Relaxed crystal structures

BiTeI (P3m1), relaxed in rev-vdW-DF2:
{"group": "P3m1", "cell": {"a": 4.378, "c": 6.919}, "sites": [["Bi", "1a", 0, 0, 0], ["Te", "1c", "2/3", "1/3", 0.7516], ["I", "1b", "1/3", "2/3", 0.3058]]}

BiSeI (Pnma), relaxed in rev-vdW-DF2:
{"group": "Pnma", "cell": {"a": 8.749, "b": 4.233, "c": 10.678}, "sites": [["Bi", "4c", 0.1301, 0.25, 0.1281], ["Se", "4c", 0.829, 0.25, 0.0512], ["I", "4c", 0.516, 0.25, 0.8275]]}

SbSeI (Pnma), relaxed in rev-vdW-DF2:
{"group": "Pnma", "cell": {"a": 8.742, "b": 4.147, "c": 10.542}, "sites": [["Sb", "4c", 0.1204, 0.25, 0.1285], ["Se", "4c", 0.8321, 0.25, 0.0482], ["I", "4c", 0.5169, 0.25, 0.8265]]}

YTeI (Pmmn), relaxed in rev-vdW-DF2:
{"group": "Pmmn", "origin": 2, "cell": {"a": 4.304, "b": 6.097, "c": 8.623}, "sites": [["Y", "2a", 0.25, 0.25, 0.1329], ["Te", "2b", 0.25, 0.75, 0.1218], ["I", "2b", 0.25, 0.75, 0.619]]}
